Relaxed crystal structures

NaAsF6 (R-3), relaxed in PBE0:
{"group": "R-3", "cell": {"a": 5.538, "c": 14.029}, "sites": [["Na", "3a", 0, 0, 0], ["As", "3b", 0, 0, 0.5], ["F", "18f", 0.0628, 0.281, 0.5713]]}
